Relaxed surfaces of Ho3O4Cl (Cmcm)

Miller indices refer to the conventional cell with roughly a = 4.0 Å, b = 11.6 Å, c = 11.5 Å. A slab's termination, or an adsorbate's site, needn't be the most stable one. Unless it was free, the lattice is the bulk crystal's, which may come from another functional.

A (001) slab (4 Cl, 12 Ho and 16 O atoms), relaxed in r2SCAN+rVV10:
32
Lattice="6.0839 0 0 -2.5933 7.5089 0 0 0 26.8242" pbc="T T F"
Cl -2.551 7.434 8.022
O 1.272 4.629 8.71
O 2.887 1.006 8.756
Ho 1.285 2.443 8.914
Ho -0.07 6.371 8.901
Ho 2.688 5.162 10.422
Ho 4.07 1.38 10.548
O 2.627 3.007 10.543
O -1.323 5.767 10.541
O -0.003 2.139 10.564
O 1.247 6.744 10.57
Ho 1.298 2.572 12.275
Ho -0.051 6.262 12.276
O 2.857 0.978 12.394
O 1.62 4.774 12.374
Cl 6.041 0.034 13.369
Cl -1.254 3.721 13.455
O 1.931 2.776 14.43
Ho 3.489 1.182 14.549
Ho 2.245 5.001 14.548
O 0.574 6.489 14.451
O 2.16 0.747 16.282
O 4.791 1.616 16.26
Ho 0.717 2.375 16.276
O 0.947 4.52 16.254
O 3.517 5.497 16.283
Ho -0.494 6.101 16.402
Ho 3.502 1.311 17.91
Ho 2.264 4.892 17.924
O 1.901 2.748 18.068
O 0.922 6.635 18.114
Cl 4.745 3.829 18.802

A (001) slab (2 Cl, 6 Ho and 8 O atoms), relaxed in r2SCAN+rVV10 with the first 5 atoms held:
16
Lattice="3.9721 0 0 1.986 5.7506 0 0 0 25.8048" pbc="T T F"
Ho 1.986 2.055 12.251
O 3.972 3.068 12.393
Cl 0 0 13.412
O 1.986 2.683 14.431
Ho 3.972 3.696 14.574
Cl 1.987 5.405 8.248
O 3.972 2.656 8.73
Ho 1.986 1.768 8.915
Ho 3.972 4.191 10.268
O 1.986 3.316 10.543
O 1.986 0.578 10.722
Ho 1.986 1.338 16.144
O 3.972 2.157 16.27
O 3.972 4.957 16.48
Ho 3.972 3.434 17.918
O 1.986 2.61 18.129

A (110) slab (12 Cl, 36 Ho and 48 O atoms), relaxed in r2SCAN+rVV10:
96
Lattice="11.4842 0 0 0 12.1678 0 0 0 26.6034" pbc="T T F"
Cl 5.912 0.101 8.182
Cl 11.314 6.185 8.182
O 8.592 3.769 8.36
O 8.634 9.853 8.36
O 1.042 2.922 8.708
O 4.811 3.155 8.748
O 4.7 9.006 8.708
O 0.931 9.239 8.748
Ho 10.321 2.627 8.927
Ho 6.905 8.711 8.927
Ho 6.933 2.548 9.03
Ho 10.293 8.632 9.03
Ho 2.977 2.008 9.056
Ho 2.765 8.092 9.056
O 8.752 1.257 9.393
O 8.475 7.341 9.393
O 2.903 6.036 9.684
O 2.839 12.12 9.684
Ho 8.684 5.302 9.945
Ho 8.542 11.386 9.945
Ho 1.186 4.671 10.127
Ho 4.556 10.755 10.127
Ho 4.578 4.722 10.263
Ho 1.164 10.806 10.263
O 10.489 4.085 10.445
O 6.792 4.221 10.435
O 6.737 10.169 10.445
O 10.434 10.304 10.435
O 2.898 3.359 10.688
O 2.845 9.443 10.688
Cl 0.016 1.246 11.487
Cl 5.726 7.33 11.487
Cl 5.93 1.342 11.586
Cl 11.296 7.425 11.586
O 8.668 5.203 12.137
O 8.559 11.287 12.137
O 1.031 4.522 12.365
O 4.711 10.606 12.365
O 4.705 4.433 12.453
O 1.037 10.517 12.453
Ho 6.931 3.909 12.654
Ho 10.35 3.868 12.666
Ho 6.876 9.952 12.666
Ho 10.295 9.993 12.654
Ho 2.83 3.294 12.878
Ho 2.912 9.378 12.878
O 8.632 2.629 13.128
O 8.594 8.713 13.128
O 2.89 1.261 13.476
O 2.852 7.345 13.476
Ho 8.572 0.596 13.725
Ho 8.655 6.68 13.725
Ho 4.608 0.022 13.937
Ho 1.134 6.106 13.937
Ho 4.553 6.065 13.949
Ho 1.189 12.149 13.949
O 6.779 5.541 14.151
O 10.453 5.452 14.239
O 6.773 11.536 14.239
O 10.447 11.625 14.151
O 2.816 4.771 14.467
O 2.926 10.855 14.467
Cl 0.188 2.548 15.018
Cl 5.554 8.632 15.018
Cl 5.758 2.644 15.116
Cl 11.468 8.728 15.116
O 8.64 0.531 15.916
O 8.587 6.615 15.916
O 4.692 5.753 16.168
O 0.995 5.889 16.159
O 1.05 11.837 16.168
O 4.747 11.973 16.159
Ho 6.906 5.252 16.341
Ho 10.32 11.336 16.341
Ho 10.298 5.303 16.476
Ho 6.928 11.386 16.476
Ho 2.8 4.672 16.659
Ho 2.942 10.755 16.659
O 8.581 3.938 16.919
O 8.645 10.022 16.919
O 3.009 2.633 17.21
O 2.733 8.717 17.21
Ho 8.719 1.882 17.547
Ho 8.507 7.966 17.547
Ho 1.191 1.342 17.573
Ho 4.551 7.425 17.573
Ho 4.579 1.263 17.677
Ho 1.163 7.347 17.677
O 10.553 0.735 17.855
O 6.784 0.968 17.896
O 6.673 6.818 17.855
O 10.442 7.052 17.896
O 2.85 0.121 18.244
O 2.892 6.205 18.244
Cl 0.17 3.788 18.422
Cl 5.572 9.872 18.422

A (100) slab (12 Cl, 36 Ho and 48 O atoms), relaxed in r2SCAN+rVV10 with the first 32 atoms held:
96
Lattice="11.5012 0 0 0 11.4842 0 0 0 25.2701" pbc="T T F"
Cl 0 0 11.642
O 3.068 1.019 11.642
Ho 7.805 1.162 11.642
Ho 4.315 2.871 11.642
O 6.442 2.871 11.642
O 9.208 2.871 11.642
Ho 7.805 4.581 11.642
O 3.068 4.723 11.642
Cl 0 5.742 11.642
O 8.434 6.761 11.642
Ho 3.696 6.904 11.642
O 2.293 8.613 11.642
O 5.059 8.613 11.642
Ho 7.186 8.613 11.642
Ho 3.696 10.323 11.642
O 8.434 10.465 11.642
Cl 5.751 0 13.628
O 8.818 1.019 13.628
Ho 2.055 1.162 13.628
O 0.691 2.871 13.628
O 3.457 2.871 13.628
Ho 10.065 2.871 13.628
Ho 2.055 4.581 13.628
O 8.818 4.723 13.628
Cl 5.751 5.742 13.628
O 2.683 6.761 13.628
Ho 9.447 6.904 13.628
Ho 1.436 8.613 13.628
O 8.044 8.613 13.628
O 10.81 8.613 13.628
Ho 9.447 10.323 13.628
O 2.683 10.465 13.628
O 6.331 2.871 7.514
O 5.17 8.613 7.514
O 3.255 0.929 7.628
Ho 4.199 2.871 7.639
O 9.114 2.871 7.612
O 3.255 4.813 7.628
O 8.247 6.671 7.628
O 2.388 8.613 7.612
Ho 7.302 8.613 7.639
O 8.247 10.556 7.628
Ho 7.803 1.199 7.808
Ho 7.803 4.543 7.808
Ho 3.698 6.941 7.808
Ho 3.698 10.285 7.808
Cl 0 0 8.164
Cl 0 5.742 8.164
Ho 2.07 1.145 9.613
O 3.504 2.871 9.606
Ho 10.117 2.871 9.592
Ho 2.07 4.597 9.613
Ho 9.431 6.887 9.613
Ho 1.385 8.613 9.592
O 7.997 8.613 9.606
Ho 9.431 10.339 9.613
Cl 5.751 0 9.663
O 8.778 1.059 9.671
O 0.748 2.871 9.709
O 8.778 4.683 9.671
Cl 5.751 5.742 9.663
O 2.723 6.801 9.671
O 10.753 8.613 9.709
O 2.723 10.426 9.671
Cl 0 0 15.607
O 3.028 1.059 15.599
O 6.499 2.871 15.561
O 3.028 4.683 15.599
Cl 0 5.742 15.607
O 8.474 6.801 15.599
O 5.002 8.613 15.561
O 8.474 10.426 15.599
Ho 7.821 1.145 15.657
Ho 4.366 2.871 15.678
O 9.255 2.871 15.664
Ho 7.821 4.597 15.657
Ho 3.68 6.887 15.657
O 2.246 8.613 15.664
Ho 7.135 8.613 15.678
Ho 3.68 10.339 15.657
Cl 5.751 0 17.106
Cl 5.751 5.742 17.106
Ho 2.052 1.199 17.462
Ho 2.052 4.543 17.462
Ho 9.449 6.941 17.462
Ho 9.449 10.285 17.462
O 9.005 0.929 17.642
Ho 9.95 2.871 17.631
O 9.005 4.813 17.642
O 2.496 6.671 17.642
Ho 1.552 8.613 17.631
O 2.496 10.556 17.642
O 3.363 2.871 17.659
O 8.138 8.613 17.659
O 0.58 2.871 17.756
O 10.921 8.613 17.756

A (010) slab (4 Cl, 12 Ho and 16 O atoms), relaxed in r2SCAN+rVV10:
32
Lattice="3.9721 0 0 0 11.4842 0 0 0 26.8412" pbc="T T F"
Cl 0 3.048 7.036
O 1.986 8.79 8.525
Ho 1.986 3.045 8.967
Ho 1.986 7.174 9.782
Ho 1.986 10.4 9.79
O 0 3.044 9.953
O 1.986 1.206 10.191
O 1.986 4.884 10.19
O 0 6.938 10.739
O 0 10.635 10.75
Ho 0 1.349 11.287
Ho 0 4.743 11.285
O 1.986 8.784 11.276
Ho 0 8.782 12.066
O 0 3.047 12.661
Cl 1.986 0.182 13.424
Cl 1.986 5.924 13.417
O 0 8.789 14.18
Ho 0 3.04 14.775
O 1.986 3.042 15.566
Ho 0 7.091 15.554
Ho 0 10.485 15.557
O 0 1.196 16.102
O 0 4.893 16.092
O 1.986 6.948 16.65
O 1.986 10.626 16.652
O 0 8.786 16.888
Ho 1.986 1.432 17.059
Ho 1.986 4.658 17.051
Ho 1.986 8.787 17.874
O 1.986 3.048 18.316
Cl 0 8.79 19.805
